Relaxed structures: amorphous SiO2/HfO2 with an oxide layer of 75% Yb and 25% Nb

Each slab has the added oxide between SiO2 below and HfO2 above. Learned potentials melted, quenched and relaxed it. DFT then relaxed only its middle, for up to 12 steps.

A slab (Hf24Nb2O110Si24Yb6), relaxed in r2SCAN:
166
Lattice="10.5 0 0 0 10.5 0 0 0 29" pbc="T T F"
O 1.002 2.716 5.215
O 2.278 7.878 5.236
O 2.104 0.169 5.277
O 9.487 4.816 5.332
O 1.642 5.239 5.343
O 3.65 2.209 5.48
O 10.461 9.365 5.539
Si 2.14 1.703 5.829
Si 0.465 4.179 5.757
Si 1.547 9.244 5.818
O 4.192 6.049 5.922
Si 2.596 6.413 5.941
O 9.032 7.354 5.923
O 7.857 9.764 5.885
O 6.905 5.936 5.98
O 5.622 3.816 6.079
Si 8.516 5.862 6.193
O 6.033 1.217 6.252
Si 4.952 2.414 6.427
Si 9.152 8.893 6.351
Si 5.515 5.344 6.595
Si 6.982 0.121 6.954
O 0.287 3.91 7.347
O 1.738 9.137 7.422
O 2.01 1.713 7.465
O 2.138 6.531 7.496
O 8.753 5.523 7.757
O 6.092 9.52 7.784
O 8.085 0.843 7.937
O 4.447 2.524 7.978
O 9.304 9.105 7.986
O 5.449 5.414 8.23
O 3.814 0.083 8.345
Si 2.284 7.912 8.319
Si 9.769 4.477 8.447
Si 3.244 1.565 8.508
O 3.886 8.082 8.567
Si 4.805 9.402 8.755
Si 8.711 10.216 8.974
O 8.979 3.569 9.491
O 0.372 5.167 9.609
O 1.599 7.512 9.695
O 3.195 5.335 9.79
Si 4.851 5.299 9.763
O 7.655 9.41 9.886
O 9.77 0.177 10.049
O 2.853 2.007 10.003
Si 1.722 5.934 10.111
O 5.166 9.742 10.292
O 5.329 3.974 10.592
O 5.449 6.546 10.657
O 1.563 10.36 10.704
Si 6.606 9.743 11.029
Si 1.856 1.427 11.131
Si 0.09 9.874 11.225
O 0.63 2.453 11.493
Yb 9.42 3.944 11.506
O 10.395 8.265 11.455
O 7.029 0.617 11.789
O 1.558 6.047 11.757
Si 5.483 7.267 12.12
O 6.525 8.543 12.081
Si 5.644 3.932 12.219
O 7.24 4.268 12.412
Si 0.356 7.05 12.442
O 10.214 0.042 12.618
O 2.416 1.181 12.641
O 9.605 6.013 12.603
O 4.015 7.711 12.642
O 5.429 2.392 12.906
O 4.375 4.729 12.906
Si 6.48 1.141 13.221
O 9.566 2.992 13.525
O 6.12 6.622 13.456
Hf 3.042 6.078 13.623
Hf 0.534 1.529 13.655
O 1.218 7.554 13.718
O 5.548 0.035 13.911
Yb 8.004 5.997 14.133
Yb 3.749 1.29 14.292
O 7.571 1.605 14.3
O 1.736 5.027 14.617
O 1.943 2.376 14.799
Si 8.526 2.811 14.796
Yb 5.299 8.517 14.77
O 0.373 0.208 15.157
O 3.884 6.908 15.221
O 7.845 4.181 15.28
O 3.329 9.873 15.256
O 7.32 7.907 15.386
Yb 1.389 8.741 15.58
O 9.37 6.339 15.794
O 9.524 2.425 16.026
Hf 1.79 3.817 16.165
O 4.132 1.681 16.34
O 3.538 4.496 16.675
Nb 8.539 7.806 16.882
O 10.052 8.999 16.916
O 5.049 8.881 17.026
Hf 10.364 0.708 17.102
Yb 9.171 4.568 17.162
O 2.236 7.706 17.23
Nb 3.714 10.443 17.23
Hf 3.941 6.454 17.259
O 1.824 10.157 17.405
O 1.155 2.192 17.5
O 0.749 4.92 17.506
O 6.336 2.141 17.645
O 5.582 5.236 17.783
Hf 4.691 3.181 17.988
O 7.471 8.836 18.048
O 8.271 6.284 18.147
O 8.924 0.972 18.381
O 3.704 1.354 18.679
O 8.239 3.789 18.917
O 3.754 9.312 19.038
O 3.034 3.707 19.141
O 3.254 6.424 19.074
Hf 5.844 8.929 19.131
Hf 7.41 1.888 19.23
Hf 1.851 8.715 19.166
Hf 6.891 5.291 19.318
Hf 1.9 2.002 19.394
Hf 1.65 5.278 19.367
O 0.982 0.06 19.705
O 6.145 0.233 19.798
O 5.811 3.542 19.784
O 0.737 7.109 19.77
O 5.949 7.074 19.816
O 0.637 3.547 19.892
O 1.91 1.846 21.442
O 7.157 1.841 21.43
O 1.913 5.343 21.449
O 7.16 5.348 21.433
O 1.91 8.838 21.442
O 7.158 8.84 21.437
O 4.63 1.834 21.631
O 9.886 1.844 21.632
O 4.636 5.337 21.639
O 9.887 5.341 21.636
O 4.634 8.835 21.637
O 9.885 8.842 21.63
Hf 0.501 0.091 21.922
Hf 5.748 0.087 21.92
Hf 0.504 3.592 21.931
Hf 5.747 3.586 21.914
Hf 0.504 7.091 21.927
Hf 5.753 7.087 21.925
Hf 3.166 1.833 23.027
Hf 8.413 1.841 23.016
Hf 3.169 5.334 23.032
Hf 8.414 5.341 23.019
Hf 3.166 8.833 23.028
Hf 8.416 8.841 23.019
O 1.874 0.09 23.394
O 7.122 0.097 23.388
O 9.563 0.091 23.445
O 1.874 3.586 23.406
O 4.318 3.581 23.45
O 7.122 3.593 23.382
O 1.874 7.093 23.404
O 7.123 7.092 23.398
O 9.563 7.093 23.446
O 4.317 0.083 23.452
O 9.562 3.59 23.452
O 4.318 7.083 23.455

A slab (Hf24Nb2O110Si24Yb6), relaxed in r2SCAN:
166
Lattice="10.5 0 0 0 10.5 0 0 0 29" pbc="T T F"
O 3.56 4.599 5.263
O 1.228 3.155 5.466
O 6.222 5.467 5.517
O 5.62 2.829 5.59
O 1.014 5.761 5.616
O 0.452 0.403 5.861
Si 5.069 4.354 5.91
Si 2.032 4.522 5.915
O 8.871 6.285 5.931
O 6.392 0.08 5.974
O 6.923 8.059 6.039
O 0.21 8.219 6.121
Si 7.275 6.494 6.272
Si 0.953 1.858 6.427
Si 10.4 6.647 6.417
Si 6.131 1.59 6.542
Si 10.399 9.663 6.794
Si 7.186 9.444 6.853
O 2.431 1.623 7.037
O 8.786 9.761 6.964
O 7.603 1.926 7.101
O 10.278 2.245 7.481
O 4.848 4.446 7.517
O 2.263 4.556 7.527
O 5.017 1.381 7.695
O 8.531 4.134 7.857
O 7.056 6.276 7.864
Si 8.781 2.547 7.988
O 0.083 6.417 8.028
Si 3.51 1.493 8.229
O 0.661 9.747 8.239
O 6.623 9.384 8.388
Si 3.548 4.322 8.486
Si 7.683 5.137 8.795
O 3.064 0.186 9.038
O 3.448 2.837 9.133
O 8.587 2.065 9.468
O 3.576 5.456 9.595
Si 10.321 6.342 9.626
O 4.869 7.813 9.596
O 8.747 6.01 9.784
Si 6.085 8.887 9.827
Si 0.424 9.46 9.846
O 6.743 4.643 9.967
O 0.015 7.89 10.126
O 9.916 0.09 10.464
Si 4.104 6.672 10.514
O 0.491 5.129 10.575
Si 9.091 1.439 10.831
O 7.253 8.316 10.812
O 5.587 10.1 10.8
Yb 3.725 0.451 10.959
O 1.629 9.602 10.972
O 2.71 7.27 11.118
Yb 7.1 6.236 11.437
O 9.846 2.769 11.583
O 7.812 1.135 11.732
O 4.402 2.32 11.731
O 5.067 6.26 11.691
Si 0.51 3.974 11.772
O 1.903 3.142 11.912
Si 2.157 8.439 12.056
O 3.427 9.393 12.551
Yb 6.999 9.709 12.626
Si 3.295 2.807 12.736
Yb 7.783 2.877 13.179
O 0.207 4.668 13.212
O 7.656 5.111 13.175
O 1.337 7.957 13.325
O 7.216 7.623 13.48
O 3.038 1.308 13.601
O 3.485 4.031 13.782
O 5.393 10.328 13.828
Si 3.816 10.247 13.922
O 8.587 1.041 14.081
Si 7.065 6.209 14.293
O 6.092 2.83 14.423
O 5.496 5.766 14.388
Si 10.495 4.332 14.817
O 8.992 3.625 14.934
Si 4.188 5.024 14.868
O 2.877 9.653 15.088
O 0.78 2.944 15.237
Yb 1.743 7.618 15.365
O 3.264 6.212 15.522
Yb 2.124 1.366 15.667
Hf 9.324 1.721 15.695
O 0.398 5.638 15.724
O 7.635 6.119 15.8
O 0.307 0.396 16.104
O 4.234 1.255 16.227
Nb 5.759 2.464 16.185
O 7.331 1.269 16.344
O 4.367 4.154 16.251
O 6.573 3.833 17.416
O 1.993 7.069 17.611
O 9.322 4.457 17.733
Hf 3.734 5.686 17.742
Hf 7.563 5.686 17.736
O 2.095 1.749 17.793
O 9.334 1.777 17.828
O 2.023 4.531 17.802
O 5.616 6.582 17.802
O 9.328 6.95 17.814
O 5.679 9.63 17.806
O 2.206 9.761 17.847
O 9.088 9.762 17.91
Nb 0.369 5.589 18.102
Hf 0.396 0.313 18.203
Hf 3.966 0.331 18.229
Hf 7.357 0.318 18.233
O 5.636 1.623 18.223
O 4.116 4.121 19.085
Hf 5.673 8.13 19.246
Hf 2.228 3.041 19.302
Hf 2.19 8.274 19.308
Hf 9.107 8.28 19.327
Hf 9.211 3.086 19.351
Hf 5.907 3.216 19.392
O 0.44 4.188 19.594
O 7.558 4.298 19.614
O 3.787 6.796 19.603
O 7.446 6.884 19.61
O 0.415 9.306 19.586
O 3.963 9.311 19.604
O 0.501 6.772 19.729
O 7.344 9.35 19.66
O 0.46 1.639 19.796
O 3.722 1.583 19.812
O 7.555 1.673 19.777
O 2.18 2.739 21.413
O 5.683 2.743 21.41
O 9.174 2.745 21.414
O 2.196 7.988 21.406
O 5.689 7.992 21.406
O 9.182 7.993 21.412
O 2.185 0.213 21.602
O 5.689 0.216 21.601
O 9.187 0.215 21.604
O 2.188 5.461 21.605
O 5.688 5.463 21.608
O 9.188 5.467 21.616
Hf 0.436 1.329 21.895
Hf 3.937 1.33 21.89
Hf 7.436 1.335 21.893
Hf 0.441 6.576 21.895
Hf 3.94 6.579 21.892
Hf 7.437 6.582 21.898
Hf 2.186 3.993 22.998
Hf 5.685 3.993 22.998
Hf 9.184 3.994 23.002
Hf 2.191 9.241 22.991
Hf 5.689 9.244 22.99
Hf 9.188 9.246 22.995
O 0.43 2.697 23.368
O 3.935 2.699 23.365
O 7.429 2.701 23.371
O 0.44 5.139 23.428
O 3.934 5.142 23.423
O 7.435 5.144 23.427
O 0.445 7.947 23.362
O 3.944 7.95 23.363
O 7.434 7.952 23.37
O 0.438 10.388 23.421
O 3.938 10.392 23.415
O 7.44 10.395 23.418

A slab (Hf24Nb2O110Si24Yb6), relaxed in r2SCAN:
166
Lattice="10.5 0 0 0 10.5 0 0 0 29" pbc="T T F"
O 8.038 7.598 5.083
O 9.515 9.741 5.106
O 1.297 8.131 5.169
O 1.598 0.231 5.333
O 1.614 5.299 5.286
O 8.597 4.931 5.469
O 2.584 2.646 5.582
O 6.602 9.758 5.562
Si 8.099 9.102 5.713
Si 0.568 9.525 5.666
O 4.185 0.449 6.044
Si 8.619 6.443 6.047
Si 1.216 6.733 6.009
O 0.085 3.268 6.081
Si 1.607 3.85 6.09
Si 2.69 1.112 6.165
O 10.165 6.702 6.449
Si 9.147 3.828 6.544
O 7.977 2.748 6.71
Si 5.559 10.349 6.702
O 2.138 6.81 7.344
O 8.351 9.051 7.325
O 0.426 9.484 7.292
O 6.371 1.012 7.449
O 7.773 6.522 7.42
O 2.039 4.202 7.609
O 2.243 1.185 7.735
O 9.152 0.88 7.91
Si 7.746 1.691 7.906
O 5.19 9.317 7.934
O 9.245 4.48 8.052
Si 9.56 9.828 8.08
Si 2.451 5.575 8.357
Si 8.066 5.465 8.6
O 4.051 5.562 8.602
O 4.386 2.963 8.727
O 6.657 4.666 8.679
Si 3.26 1.747 9.005
Si 5.095 4.399 9.132
O 7.679 2.165 9.463
Si 5.117 9.67 9.494
O 4.159 0.503 9.564
O 9.366 9.409 9.629
O 1.667 5.82 9.776
O 8.355 6.102 10.021
O 6.663 9.867 9.957
O 2.248 2.328 10.117
O 4.556 8.363 10.249
O 10.17 1.957 10.488
Si 8.089 9.602 10.657
Si 8.591 1.906 10.798
O 5.333 4.47 10.777
Si 1.414 6.578 11.209
O 2.174 8.016 11.237
Si 1.107 2.159 11.284
Si 8.717 6.791 11.441
O 8.334 0.464 11.499
O 10.319 6.833 11.51
O 8.101 8.275 11.566
Si 3.725 8.376 11.666
O 7.993 3.043 11.824
Nb 6.688 4.39 12.116
O 3.907 9.969 12.072
O 1.585 0.83 12.18
O 0.842 3.321 12.353
O 1.94 5.737 12.472
O 7.875 5.87 12.52
O 4.232 7.44 12.852
Si 3.002 0.49 13.004
O 3.811 1.828 13.427
O 5.746 3.905 13.555
Si 1.873 5.889 14.093
Yb 0.453 2.845 14.356
O 6.129 8.639 14.366
O 2.566 10.076 14.352
O 10.104 0.849 14.633
O 0.495 5.1 14.615
O 1.886 7.458 14.563
O 3.2 5.154 14.689
Hf 4.05 3.324 14.812
O 8.965 8.4 14.837
Yb 0.471 9.213 14.766
Yb 4.136 8.025 14.92
O 2.227 2.564 15.366
Nb 7.324 8.367 15.692
O 7.703 5.941 15.832
Hf 9.612 5.395 16.112
O 9.743 3.231 16.216
O 5.422 4.302 16.188
Yb 2.9 0.7 16.259
O 5.494 6.957 16.272
O 7.317 10.242 16.25
Yb 8.94 1.148 16.378
O 4.605 2.077 16.363
Si 6.285 5.604 16.621
O 4.439 9.659 16.575
O 0.841 10.146 16.586
O 10.453 7.035 16.677
O 7.191 1.76 17.854
Hf 5.566 3.014 17.929
O 7.12 8.396 17.884
Hf 5.819 10.137 17.917
O 6.697 4.944 18.092
O 9.487 5.061 18.078
O 1.933 1.457 18.153
O 1.533 5.084 18.249
O 1.859 8.365 18.346
Yb 0.326 3.242 18.4
O 9.725 1.108 18.46
Hf 0.735 10.109 18.535
Hf 0.347 6.838 18.616
O 4.805 1.214 18.818
O 9.81 8.821 18.946
O 4.026 3.506 19.135
O 4.813 9.213 19.332
O 4.085 6.481 19.374
Hf 8.121 1.665 19.716
Hf 2.867 5.034 19.726
Hf 8.096 5.011 19.688
Hf 7.991 8.279 19.69
Hf 3.091 1.655 19.757
Hf 3.262 8.203 19.758
O 9.325 3.292 19.88
O 9.314 6.645 19.923
O 7.31 10.257 20.031
O 6.797 3.198 20.123
O 1.716 3.164 20.209
O 1.967 10.318 20.181
O 1.636 6.695 20.288
O 6.894 6.659 20.258
O 2.877 1.46 21.835
O 8.127 1.46 21.839
O 2.875 4.96 21.837
O 8.127 4.96 21.841
O 2.877 8.46 21.834
O 8.129 8.459 21.839
O 0.349 1.46 22.027
O 5.599 1.46 22.032
O 0.347 4.961 22.032
O 5.597 4.958 22.031
O 0.348 8.46 22.031
O 5.601 8.459 22.03
Hf 1.463 3.211 22.318
Hf 6.715 3.21 22.324
Hf 1.462 6.711 22.318
Hf 6.714 6.708 22.322
Hf 1.464 10.21 22.316
Hf 6.715 10.209 22.321
Hf 4.127 1.458 23.421
Hf 9.38 1.458 23.422
Hf 4.126 4.957 23.422
Hf 9.377 4.959 23.425
Hf 4.128 8.458 23.418
Hf 9.378 8.46 23.424
O 0.025 3.208 23.845
O 2.832 3.211 23.793
O 5.274 3.209 23.848
O 8.084 3.212 23.799
O 0.024 6.71 23.846
O 2.831 6.714 23.792
O 5.272 6.707 23.844
O 8.082 6.711 23.797
O 0.026 10.21 23.844
O 2.833 10.213 23.791
O 5.274 10.208 23.844
O 8.083 10.212 23.796

A slab (Hf24Nb2O110Si24Yb6), relaxed in r2SCAN:
166
Lattice="10.5 0 0 0 10.5 0 0 0 29" pbc="T T F"
O 3.55 8.438 5.089
O 6.117 7.909 5.15
O 8.722 7.001 5.321
O 0.806 8.001 5.283
O 2.307 5.9 5.53
O 5.354 0.035 5.748
Si 2.321 7.546 5.711
O 6.654 5.325 5.791
Si 4.986 8.916 5.775
Si 7.18 6.887 5.881
O 6.625 2.439 6.152
Si 10.06 7.42 6.187
O 7.717 10.283 6.617
Si 6.469 0.862 6.673
O 0.992 3.598 6.724
Si 6.401 3.985 6.734
Si 1.484 5.181 6.778
O 0.138 6.085 6.948
O 9.618 8.591 7.239
O 4.889 4.062 7.303
O 2.421 7.739 7.325
O 7.299 7.582 7.367
O 4.834 8.659 7.381
Si 8.091 9.01 7.604
O 7.447 4.266 7.933
O 2.571 5.163 8.004
Si 1.266 2.675 8.059
O 0.709 1.144 8.171
O 2.889 2.609 8.25
Si 3.432 8.661 8.176
O 2.777 10.134 8.168
O 6.251 1.048 8.297
Si 3.678 4.028 8.37
Si 1.544 0.136 9.138
O 7.66 9.465 9.099
Si 7.263 4.987 9.403
O 6.093 6.133 9.418
O 3.852 7.59 9.355
Si 7.034 0.403 9.564
O 0.83 3.275 9.555
O 4.07 4.711 9.8
O 0.739 9.409 9.807
Si 4.591 6.263 9.98
O 8.304 1.256 10.069
O 8.486 5.759 10.116
O 6.913 3.725 10.321
O 1.982 1.043 10.409
O 5.905 0.354 10.735
Si 1.184 2.385 10.901
O 1.966 7.494 11.148
O 9.876 7.608 11.074
Si 0.683 8.487 11.153
O 3.864 9.367 11.26
Si 8.787 1.327 11.637
O 10.279 2.027 11.63
Si 8.986 6.353 11.55
O 4.423 6.671 11.573
O 5.034 2.949 11.729
Si 3.384 7.904 11.81
O 2.285 3.024 11.941
Si 6.588 3.393 11.858
Si 4.911 10.411 11.913
O 9.827 5.118 12.245
O 8.701 10.395 12.322
O 7.687 2.303 12.371
O 0.818 9.271 12.585
Si 3.739 2.699 12.653
O 8.005 6.995 12.704
O 4.013 1.024 12.83
O 6.709 4.631 12.845
O 5.696 9.769 13.153
O 3.092 8.176 13.395
Yb 7.715 9.138 13.672
Nb 10.482 4.392 13.93
Si 1.758 9.049 13.907
O 3.876 3.449 14.048
O 1.455 5.378 14.321
O 0.346 2.643 14.37
Hf 7.173 5.739 14.374
O 5.347 6.61 14.529
O 2.101 10.487 14.597
Yb 3.496 5.419 14.85
Hf 4.523 0.262 14.96
O 9.04 4.899 15.075
O 1.159 8.107 15.071
O 8.87 10.359 15.25
O 6.09 1.734 15.346
O 7.662 7.572 15.276
O 6.25 9.76 15.552
Yb 0.332 1.009 15.776
O 6.49 4.522 15.899
O 3.909 9.146 15.952
Hf 5.546 7.848 16.1
Nb 7.59 0.918 16.308
O 3.843 1.423 16.414
O 9.041 2.166 16.476
O 3.382 4.235 16.619
O 3.715 6.805 16.604
Hf 5.117 3.195 16.717
Hf 2.193 8.297 16.812
Yb 8.961 8.242 16.978
Yb 8.469 4.292 17.197
O 0.375 9.408 17.213
O 1.156 1.863 17.58
O 9.34 6.284 17.611
O 6.544 7.18 17.647
O 7.667 10.076 17.685
O 6.879 2.564 17.759
O 1.5 6.615 17.763
Hf 2.864 1.143 18.241
Hf 3.201 5.465 18.316
O 2.607 9.68 18.267
O 5.153 4.576 18.417
O 4.395 2.247 18.784
O 9.723 4.242 18.948
O 9.453 8.449 19.132
Hf 0.133 6.176 19.209
O 4.2 6.849 19.264
Hf 0.706 9.634 19.33
Hf 6.047 6.416 19.436
O 9.695 0.55 19.523
Yb 0.1 2.474 19.6
Hf 6.076 2.841 19.61
O 1.746 4.796 19.657
Hf 8.028 9.837 19.658
O 1.763 1.009 19.987
O 6.962 1.076 20.056
O 6.976 4.601 20.051
O 1.25 7.89 20.051
O 6.962 8.121 20.075
O 3.289 2.796 21.668
O 8.538 2.794 21.666
O 3.29 6.285 21.666
O 8.538 6.291 21.666
O 3.292 9.786 21.662
O 8.544 9.788 21.666
O 0.759 2.789 21.857
O 6.009 2.791 21.86
O 0.76 6.288 21.857
O 6.01 6.289 21.863
O 0.764 9.789 21.864
O 6.015 9.787 21.855
Hf 1.876 1.04 22.147
Hf 7.127 1.041 22.142
Hf 1.879 4.54 22.149
Hf 7.128 4.54 22.149
Hf 1.879 8.038 22.144
Hf 7.131 8.038 22.148
Hf 4.544 9.786 23.246
Hf 4.541 2.789 23.253
Hf 9.79 2.789 23.251
Hf 4.541 6.287 23.254
Hf 9.792 6.288 23.252
Hf 9.791 9.788 23.253
O 3.244 1.041 23.618
O 8.492 1.043 23.619
O 3.245 4.546 23.627
O 8.496 4.546 23.624
O 3.248 8.039 23.617
O 8.498 8.041 23.623
O 0.435 1.04 23.676
O 5.686 1.036 23.668
O 0.439 4.537 23.674
O 5.69 4.536 23.678
O 0.441 8.036 23.674
O 5.691 8.04 23.675

A slab (Hf24Nb2O110Si24Yb6), relaxed in r2SCAN:
166
Lattice="10.5 0 0 0 10.5 0 0 0 29" pbc="T T F"
O 10.174 3.996 5.141
O 0.719 6.55 5.209
O 10.313 9.225 5.301
O 7.575 3.194 5.443
O 9.475 1.37 5.532
O 2.319 4.42 5.519
O 6.128 1.006 5.619
Si 9.132 2.937 5.849
O 4.923 3.544 5.793
Si 0.816 5 5.773
Si 0.765 8.012 5.912
O 2.261 8.677 5.973
Si 6.217 2.586 6.12
O 4.152 6.164 6.061
Si 10.264 0.127 6.186
O 5.412 8.695 6.196
Si 3.755 4.588 6.292
O 3.888 0.28 6.372
O 1.303 0.606 6.402
Si 5.433 10.312 6.513
Si 2.505 10.096 6.775
Si 4.936 7.294 6.938
O 0.504 5.069 7.371
O 6.242 6.45 7.385
O 9.269 3.171 7.453
O 0.287 7.834 7.457
O 9.679 10.195 7.649
O 6.409 2.52 7.745
O 8.171 8.088 7.806
O 3.454 4.271 7.856
O 6.099 10.469 7.996
Si 9.75 4.507 8.239
O 4.032 7.667 8.242
Si 9.619 8.668 8.207
O 8.523 5.543 8.365
Si 7.463 6.754 8.378
O 2.544 9.824 8.367
Si 6.594 1.3 8.806
Si 3.174 8.617 9.258
Si 3.598 4.271 9.45
O 10.202 4.285 9.737
O 7.872 1.693 9.78
O 9.849 8.562 9.793
O 5.461 0.99 9.933
O 7.051 7.074 9.908
O 3.789 2.797 10.009
O 2.28 4.96 10.129
O 4.896 5.044 10.069
O 1.916 7.939 10.123
O 4.176 9.064 10.443
Si 0.967 4.104 10.711
Si 0.632 8.856 10.737
O 1.29 2.604 10.925
Si 4.689 1.894 10.999
O 0.976 10.349 10.958
Si 7.631 1.966 11.395
Si 7.142 7.16 11.512
O 6.083 2.654 11.595
Si 4.98 5.355 11.664
O 4.078 6.729 11.757
Si 4.485 8.376 11.876
O 6.549 5.698 12.049
O 6.09 8.287 12.026
O 7.498 0.497 12.094
O 0.685 4.973 12.06
O 3.846 1.254 12.157
O 8.549 7.346 12.201
O 0.47 8.126 12.2
Yb 1.732 1.192 12.335
O 8.382 3.107 12.287
Yb 1.953 6.653 12.383
O 4.567 4.371 12.841
O 3.396 8.694 13.009
Yb 6.566 3.663 13.481
Si 7.007 0.156 13.633
O 0.632 2.423 13.689
Yb 10.167 4.166 13.843
Nb 9.686 7.663 13.798
O 5.516 10.088 13.907
O 0.609 6.414 14.109
O 8.111 9.576 14.191
O 7.048 1.699 14.296
O 2.135 0.376 14.423
Nb 3.718 9.949 14.83
O 8.493 6.581 14.873
O 8.121 4.164 15.137
O 10.327 8.726 15.191
Yb 0.967 1.807 15.687
O 9.551 0.964 15.772
O 0.397 3.938 15.834
O 3.052 8.508 15.876
O 4.248 0.636 16.144
Hf 7.995 2.206 16.146
Si 8.071 5.579 16.112
Hf 8.59 9.616 16.217
O 6.57 5.673 16.709
O 7.239 8.269 16.7
O 7.207 0.464 16.802
O 6.227 2.883 16.812
Yb 1.228 7.81 16.798
O 9.139 5.718 17.363
O 9.132 2.923 17.645
O 10.067 9.253 17.574
O 1.394 2.418 17.746
Hf 5.436 1.041 17.849
O 1.519 5.952 17.768
O 4.377 5.984 17.826
Hf 5.764 7.597 17.801
Hf 0.429 4.2 17.876
O 4.152 2.676 18.072
Hf 5.55 4.279 18.144
O 4.949 9.462 18.079
O 1.813 8.434 18.755
O 6.784 1.627 19.158
O 7.229 4.379 19.219
O 6.908 7.159 19.241
Hf 3.015 5.884 19.345
O 1.804 0.371 19.422
Hf 2.674 2.303 19.357
Hf 8.511 6.088 19.426
Hf 3.403 9.488 19.439
Hf 0.124 9.612 19.394
Hf 8.401 2.563 19.474
O 1.874 4.169 19.489
O 4.284 0.819 19.794
O 9.723 4.353 19.797
O 9.636 0.839 19.859
O 4.421 4.479 19.885
O 4.168 7.656 19.876
O 9.77 7.726 19.887
O 3.154 2.545 21.512
O 8.405 2.547 21.517
O 3.146 6.031 21.515
O 8.395 6.031 21.517
O 3.152 9.534 21.514
O 8.405 9.534 21.515
O 0.428 2.536 21.707
O 5.679 2.54 21.709
O 0.422 6.033 21.711
O 5.671 6.039 21.716
O 0.429 9.531 21.703
O 5.675 9.536 21.71
Hf 4.564 0.789 21.998
Hf 9.815 0.783 21.997
Hf 4.558 4.287 22.002
Hf 9.805 4.283 22.002
Hf 4.558 7.786 22.002
Hf 9.81 7.782 21.999
Hf 1.896 2.536 23.095
Hf 7.147 2.539 23.099
Hf 1.891 6.031 23.099
Hf 7.142 6.036 23.102
Hf 1.895 9.531 23.094
Hf 7.145 9.536 23.096
O 0.747 0.781 23.522
O 3.186 0.788 23.463
O 5.998 0.787 23.525
O 8.438 0.788 23.463
O 0.741 4.283 23.528
O 3.182 4.285 23.473
O 5.991 4.287 23.531
O 8.432 4.287 23.478
O 0.743 7.784 23.527
O 3.183 7.784 23.47
O 5.993 7.791 23.532
O 8.435 7.784 23.468
